Relaxed point defects in Bi2S3 (Pnma)

Each is one defect in a periodic cell, named by the atoms that it adds and removes. Nearby atoms may have rearranged, and its site needn't be the most stable one. Unless it was free, the lattice is the bulk crystal's, which may come from another functional.

One interstitial P atom (Bi24PS36, charge -3), loosely relaxed in r2SCAN+rVV10:
61
Lattice="0 0 11.0757 11.3604 0 0 0 11.962 0" pbc="T T T"
Bi 7.647 3.001 0.269
Bi 7.452 6.945 0.333
S 1.552 10.746 0.297
Bi 7.574 10.94 0.341
S 1.443 3.152 0.513
S 1.42 6.918 0.544
S 5.275 2.973 1.275
S 5.155 10.903 1.326
S 5.077 6.922 1.413
Bi 11.154 9.374 1.686
Bi 10.887 0.516 1.796
Bi 0.17 5.015 1.842
S 8.179 0.98 2.099
S 8.118 4.957 2.124
S 8.075 8.929 2.114
S 2.524 0.245 3.042
P 3.059 2.266 3.151
S 2.312 9.011 3.434
S 2.412 5.226 3.48
Bi 5.813 4.977 3.578
Bi 5.751 9.004 3.671
Bi 5.464 1.177 3.77
S 10.869 3.056 4.208
S 10.703 7.047 4.185
S 10.789 11.02 4.383
S 7.064 2.992 4.879
S 7.029 6.968 4.855
S 7.155 10.789 4.94
Bi 1.738 7.146 5.185
Bi 1.915 3.267 5.307
Bi 1.903 10.895 5.28
Bi 9.615 1.157 5.937
Bi 9.539 5.093 5.899
Bi 9.427 9.094 5.922
S 4.357 0.894 6.197
S 4.369 4.918 6.161
S 4.336 8.953 6.177
S 0.624 1.107 7.051
S 0.485 5.165 7.121
S 0.523 9.005 7.062
Bi 5.738 10.878 7.415
Bi 5.651 3.015 7.513
Bi 5.584 6.931 7.545
S 8.929 3.075 7.741
S 8.865 7.044 7.724
S 8.933 11.073 7.707
S 3.381 10.964 8.849
S 3.293 2.95 8.875
S 3.243 6.958 8.876
Bi 11.345 10.985 9.03
Bi 11.323 3.107 9.186
Bi 11.242 7.019 9.174
S 6.315 0.977 9.609
S 6.224 4.961 9.567
S 6.289 8.91 9.593
S 10.052 1.027 10.356
S 9.897 9.105 10.388
S 9.937 5.06 10.479
Bi 3.932 0.962 10.693
Bi 3.686 4.958 10.728
Bi 3.821 9.016 10.693

One interstitial P atom (Bi24PS36, charge -1), loosely relaxed in r2SCAN+rVV10:
61
Lattice="0 0 11.0757 11.3604 0 0 0 11.962 0" pbc="T T T"
Bi 7.564 3.017 0.456
Bi 7.536 6.995 0.462
Bi 7.54 10.984 0.468
S 1.31 2.971 0.7
S 1.381 6.956 0.685
S 1.313 10.932 0.683
S 5.114 6.987 1.492
S 5.155 3.055 1.625
S 5.148 10.928 1.636
Bi 0.03 0.974 1.939
Bi 0.082 5 1.965
Bi 0.074 8.924 1.965
S 8.177 1.011 2.292
S 8.147 5.102 2.301
S 8.155 8.876 2.296
S 2.352 0.983 3.373
S 2.407 4.954 3.38
S 2.396 8.987 3.371
Bi 5.836 1.008 3.647
Bi 5.841 5.031 3.684
Bi 5.841 8.952 3.666
S 10.754 2.973 4.144
S 10.819 6.984 4.106
S 10.747 10.969 4.149
S 7.024 3.023 5.029
S 7.026 10.962 5.009
Bi 1.801 2.97 5.141
S 7.076 6.999 5.093
Bi 1.798 10.941 5.138
Bi 1.891 6.96 5.187
Bi 9.574 5.046 5.908
Bi 9.567 8.911 5.902
Bi 9.541 1.002 5.957
S 4.172 0.967 6.132
S 4.156 5.132 6.137
S 4.145 8.777 6.123
S 0.571 0.998 6.994
S 0.615 5.008 6.966
S 0.614 8.94 6.978
Bi 5.395 3.023 7.386
Bi 5.398 10.884 7.393
Bi 5.497 6.962 7.477
S 9.04 3.102 7.673
S 8.984 6.976 7.733
S 9.035 10.855 7.659
S 6.88 0.97 8.379
S 3.184 2.946 9.055
S 3.247 6.982 9.069
Bi 11.252 10.948 9.15
S 3.205 11.026 9.05
Bi 11.257 3.029 9.151
Bi 11.262 6.991 9.171
S 6.264 4.917 9.719
S 6.256 9.05 9.719
P 6.21 1.024 10.313
S 9.949 1.013 10.417
S 9.974 5.02 10.477
S 9.977 8.967 10.467
Bi 3.893 4.963 10.812
Bi 3.89 8.981 10.812
Bi 3.62 1.002 10.889

One interstitial P atom (Bi24PS36, charge +1), loosely relaxed in r2SCAN+rVV10:
61
Lattice="0 0 11.0757 11.3604 0 0 0 11.962 0" pbc="T T T"
Bi 7.54 3.059 0.265
Bi 7.51 7.041 0.322
Bi 7.477 10.994 0.285
S 1.548 3.435 0.697
S 1.39 6.87 0.665
S 1.316 10.653 0.701
P 1.911 1.524 1.408
S 5.167 3.022 1.355
S 5.127 7.008 1.429
S 5.113 11.013 1.406
Bi 10.9 0.432 1.802
Bi 0.062 8.758 1.908
S 8.058 1.061 2.085
S 8.125 5.013 2.109
Bi 11.331 5.017 2.114
S 8.12 9.016 2.117
S 2.718 1.272 3.32
S 2.362 8.87 3.448
S 2.342 5.029 3.476
Bi 5.795 1.058 3.606
Bi 5.856 5.029 3.585
Bi 5.845 9.015 3.572
S 10.801 2.882 4.051
S 10.812 10.892 4.244
S 10.788 6.946 4.299
S 7.078 3.048 4.909
S 7.072 7.032 4.896
S 7.084 11.01 4.905
Bi 1.762 3.042 5.222
Bi 1.886 6.926 5.262
Bi 1.827 10.734 5.313
Bi 9.543 0.922 5.94
Bi 9.5 4.958 5.906
Bi 9.483 8.927 5.923
S 4.28 0.98 6.134
S 4.306 5.003 6.141
S 4.295 8.973 6.123
S 0.574 0.963 7.01
S 0.552 4.931 6.98
S 0.592 9.008 6.985
Bi 5.538 2.994 7.419
Bi 5.549 10.971 7.404
Bi 5.534 6.981 7.461
S 8.99 2.958 7.718
S 8.971 6.932 7.696
S 8.969 10.928 7.73
S 3.257 3.017 8.907
S 3.234 7.013 8.91
S 3.21 10.953 8.905
Bi 11.282 3.02 9.021
Bi 11.288 10.91 9.12
Bi 11.249 6.92 9.261
S 6.484 1.006 9.448
S 6.324 5.017 9.55
S 6.242 8.995 9.631
S 10.062 1.013 10.41
S 9.951 8.915 10.437
S 10.016 4.955 10.484
Bi 4.055 0.985 10.57
Bi 3.938 5.007 10.681
Bi 3.839 8.971 10.701

One interstitial P atom (Bi24PS36, charge +3), loosely relaxed in r2SCAN+rVV10:
61
Lattice="0 0 11.0757 11.3604 0 0 0 11.962 0" pbc="T T T"
Bi 7.509 3.067 0.225
Bi 7.503 10.887 0.22
Bi 7.549 6.974 0.328
S 1.454 6.967 0.679
S 1.518 10.859 0.748
S 1.525 3.068 0.759
S 5.138 3.037 1.377
S 5.134 10.921 1.374
S 5.173 6.977 1.45
Bi 0.325 0.992 1.92
S 7.918 0.99 1.906
Bi 0.125 5.023 1.946
Bi 0.126 8.928 1.952
S 8.183 4.962 2.101
S 8.171 8.99 2.095
S 2.53 0.993 3.466
Bi 5.6 1.01 3.516
S 2.394 5.027 3.48
Bi 5.914 5.029 3.536
S 2.402 8.927 3.474
Bi 5.91 8.963 3.546
S 10.864 3.057 4.113
S 10.861 10.894 4.121
S 10.76 6.987 4.316
Bi 9.063 1.005 4.43
S 7.036 2.924 4.896
S 7.12 7.003 4.903
S 7.042 11.052 4.898
Bi 1.919 3.066 5.225
Bi 1.924 10.883 5.22
Bi 1.888 6.976 5.327
Bi 9.612 5.034 5.949
Bi 9.613 8.941 5.947
S 4.337 4.929 6.109
S 4.331 8.983 6.12
S 4.255 0.969 6.175
P 9.818 1.023 7.024
S 0.608 4.949 7.028
S 0.604 9.02 7.039
S 0.536 1.008 7.191
Bi 5.532 6.96 7.428
Bi 5.505 2.952 7.464
Bi 5.518 10.963 7.466
S 8.996 6.978 7.732
S 9.08 2.759 7.902
S 9.069 11.24 7.899
S 3.246 2.997 8.945
S 3.233 6.977 8.887
S 3.25 10.962 8.943
Bi 11.309 6.99 9.193
Bi 0.129 3.043 9.389
Bi 0.106 10.942 9.378
S 6.259 0.998 9.596
S 6.268 5.013 9.587
S 6.267 8.926 9.58
S 10.035 5.003 10.473
S 10.028 8.99 10.466
S 10.195 1.032 10.606
Bi 3.933 0.99 10.729
Bi 3.884 5.011 10.697
Bi 3.881 8.945 10.69

One interstitial P atom (Bi24PS36, charge +5), relaxed in r2SCAN+rVV10:
61
Lattice="0 0 11.0757 11.3604 0 0 0 11.962 0" pbc="T T T"
Bi 7.473 6.969 0.323
Bi 7.476 10.94 0.319
S 1.429 2.957 0.716
S 1.318 6.914 0.743
S 1.318 10.995 0.739
S 5.104 6.951 1.425
S 5.11 10.978 1.428
S 4.739 2.986 1.575
S 8.124 1.093 2.006
S 8.112 4.853 2.003
Bi 11.197 5.054 2.043
Bi 0.08 8.96 1.963
Bi 11.213 0.911 2.051
S 8.139 8.956 2.102
P 2.809 2.983 2.245
S 2.482 1.257 3.299
S 2.465 4.711 3.28
S 2.404 8.979 3.444
Bi 5.856 8.974 3.502
Bi 5.924 0.978 3.681
Bi 5.923 5.015 3.68
S 10.872 6.89 4.131
S 10.858 11.047 4.139
S 10.807 2.987 4.207
S 7.136 7.004 4.915
S 7.13 10.946 4.908
S 7.126 2.999 4.958
Bi 1.873 7.159 5.349
Bi 1.855 10.805 5.336
Bi 1.725 2.998 5.543
Bi 9.491 0.982 5.898
Bi 9.486 5.043 5.893
Bi 9.432 8.989 5.951
S 4.309 0.93 6.101
S 4.304 4.997 6.099
S 4.311 8.945 6.119
S 0.646 8.98 6.884
S 0.557 0.999 6.997
S 0.565 5.01 6.975
Bi 5.493 2.973 7.415
Bi 5.569 6.959 7.427
Bi 5.577 10.936 7.411
S 8.96 3.009 7.721
S 9.028 7.022 7.707
S 9.018 10.94 7.711
S 3.171 2.986 8.845
Bi 11.271 3.018 8.918
S 3.211 7.024 8.872
S 3.22 10.918 8.868
Bi 11.314 6.996 9.321
Bi 11.314 10.967 9.316
S 6.26 1.033 9.618
S 6.239 4.918 9.616
S 6.239 8.957 9.618
Bi 3.826 0.9 10.543
S 10.082 1.098 10.484
S 10.042 4.952 10.486
Bi 3.815 5.07 10.549
S 10.003 8.991 10.474
Bi 3.896 8.968 10.743
Bi 7.909 2.964 11.031

One interstitial P atom (Bi24PS36, atomic moments summing to 0.6 μB), loosely relaxed in r2SCAN+rVV10:
61
Lattice="0 0 11.0757 11.3604 0 0 0 11.962 0" pbc="T T T"
Bi 7.558 3.05 0.255
Bi 7.486 7.04 0.322
Bi 7.515 10.957 0.31
S 1.419 10.577 0.533
S 1.537 3.368 0.711
S 1.342 6.862 0.683
S 5.17 3.006 1.334
P 1.902 1.44 1.416
S 5.115 6.986 1.447
S 5.109 10.987 1.421
Bi 10.778 0.421 1.776
Bi 0.042 8.854 1.842
S 8.022 1.05 2.08
S 8.115 5.004 2.114
Bi 11.296 4.985 2.09
S 8.096 8.991 2.136
S 2.696 1.249 3.349
S 2.366 8.936 3.422
S 2.343 5.023 3.453
Bi 5.753 1.047 3.639
Bi 5.846 5.019 3.604
Bi 5.798 9.011 3.573
S 10.803 2.925 4.143
S 10.781 6.961 4.23
S 10.813 10.941 4.266
S 7.085 3.036 4.917
S 7.051 7.022 4.903
S 7.075 10.997 4.883
Bi 1.866 6.96 5.204
Bi 1.789 3.09 5.252
Bi 1.831 10.783 5.301
Bi 9.522 4.961 5.893
Bi 9.479 8.936 5.924
Bi 9.57 0.942 5.957
S 4.301 8.972 6.141
S 4.309 0.967 6.156
S 4.299 4.992 6.153
S 0.595 0.988 7.034
S 0.573 4.983 6.979
S 0.597 9.003 6.952
Bi 5.557 2.989 7.437
Bi 5.608 10.948 7.428
Bi 5.523 6.984 7.473
S 9.013 2.996 7.726
S 8.985 6.958 7.704
S 8.972 10.916 7.719
S 3.268 3.002 8.919
S 3.211 7.004 8.922
S 3.259 10.947 8.884
Bi 11.305 3.039 9.054
Bi 11.336 10.889 9.123
Bi 11.273 6.945 9.255
S 6.508 1.01 9.452
S 6.305 5.008 9.571
S 6.263 8.986 9.622
S 10.088 1.017 10.363
S 9.934 8.948 10.448
S 10.009 4.97 10.48
Bi 4.067 0.976 10.602
Bi 3.908 4.99 10.701
Bi 3.794 8.99 10.706

One interstitial P atom (Bi24PS36, charge +2, atomic moments summing to 0.6 μB), loosely relaxed in r2SCAN+rVV10:
61
Lattice="0 0 11.0757 11.3604 0 0 0 11.962 0" pbc="T T T"
Bi 7.514 10.878 0.337
Bi 7.52 7.084 0.352
S 1.479 2.954 0.617
S 1.4 6.96 0.614
S 1.408 10.911 0.611
S 5.396 3.003 1.147
S 5.173 6.926 1.478
S 5.18 11.06 1.487
P 8.982 3.026 1.794
Bi 0.242 0.975 1.941
Bi 0.229 4.944 1.936
Bi 0.127 8.944 1.891
S 8.123 8.98 2.171
S 8.273 1.197 2.504
S 8.242 4.834 2.51
S 2.475 0.995 3.435
S 2.471 4.949 3.437
S 2.398 8.955 3.395
Bi 5.767 9.004 3.583
Bi 5.73 1.076 3.655
Bi 5.688 4.959 3.671
S 10.781 6.931 4.107
S 10.783 10.982 4.112
S 10.853 2.966 4.192
S 7 6.962 4.837
S 7.024 11.039 4.841
S 6.973 3.036 5.037
Bi 1.845 2.973 5.249
Bi 1.803 6.981 5.181
Bi 1.808 10.926 5.179
Bi 9.531 0.954 5.871
Bi 9.529 4.994 5.881
Bi 9.522 8.959 5.87
S 4.257 8.965 6.105
S 4.267 0.955 6.168
S 4.258 5.015 6.187
S 0.541 8.961 6.943
S 0.55 0.974 6.997
S 0.552 4.982 6.995
Bi 5.486 2.983 7.41
Bi 5.53 7.011 7.392
Bi 5.512 10.935 7.41
S 8.947 2.981 7.727
S 8.916 6.985 7.653
S 8.915 10.936 7.654
S 3.23 3.003 8.958
S 3.314 7.047 8.973
S 3.306 10.935 8.981
Bi 11.305 2.987 9.143
Bi 11.192 6.98 9.117
Bi 11.186 10.965 9.109
S 6.235 0.858 9.536
S 6.244 5.136 9.527
S 6.359 8.985 9.817
S 9.989 1.003 10.462
Bi 7.602 2.997 10.47
S 9.995 4.994 10.462
S 9.936 8.974 10.459
Bi 3.888 1.074 10.795
Bi 3.897 4.948 10.77
Bi 3.819 8.986 10.768

One interstitial P atom (Bi24PS36, charge +4, atomic moments summing to 0.7 μB), loosely relaxed in r2SCAN+rVV10:
61
Lattice="0 0 11.0757 11.3604 0 0 0 11.962 0" pbc="T T T"
Bi 7.518 10.862 0.248
Bi 7.517 3.086 0.255
Bi 7.556 6.972 0.343
S 1.521 3.077 0.742
S 1.446 6.973 0.655
S 1.525 10.854 0.736
S 5.154 3.023 1.408
S 5.158 10.938 1.407
S 5.179 6.978 1.46
Bi 0.31 0.996 1.924
Bi 0.119 5.032 1.921
Bi 0.121 8.925 1.925
S 8.007 0.992 2.01
S 8.186 4.973 2.116
S 8.188 8.975 2.111
S 2.524 0.998 3.442
Bi 5.576 1.009 3.543
S 2.387 5.032 3.464
Bi 5.904 5.031 3.535
S 2.391 8.929 3.462
Bi 5.914 8.962 3.546
S 10.837 3.032 4.064
S 10.826 10.923 4.081
S 10.767 6.985 4.297
Bi 9.024 1.014 4.483
S 7.029 2.925 4.916
S 7.119 6.998 4.908
S 7.041 11.062 4.918
Bi 1.901 3.076 5.192
Bi 1.896 10.885 5.185
Bi 1.902 6.98 5.33
Bi 9.617 5.06 5.916
Bi 9.619 8.903 5.907
S 4.332 4.932 6.117
S 4.332 8.975 6.122
S 4.231 0.965 6.17
S 0.608 4.946 7.008
S 0.602 9.021 7.016
S 0.501 1.009 7.147
P 9.805 1.012 7.107
Bi 5.545 6.96 7.411
Bi 5.495 2.944 7.473
Bi 5.504 10.964 7.474
S 8.991 6.977 7.711
S 9.038 2.749 7.869
S 9.041 11.244 7.879
S 3.258 6.978 8.906
S 3.241 2.992 8.955
S 3.248 10.963 8.955
Bi 11.312 6.989 9.159
Bi 0.153 3.045 9.409
Bi 0.153 10.938 9.405
S 6.273 0.994 9.62
S 6.294 4.986 9.609
S 6.293 8.955 9.605
S 10.031 4.992 10.448
S 10.031 9.006 10.435
S 10.196 1.025 10.577
Bi 3.943 0.991 10.739
Bi 3.893 5.006 10.699
Bi 3.894 8.944 10.701
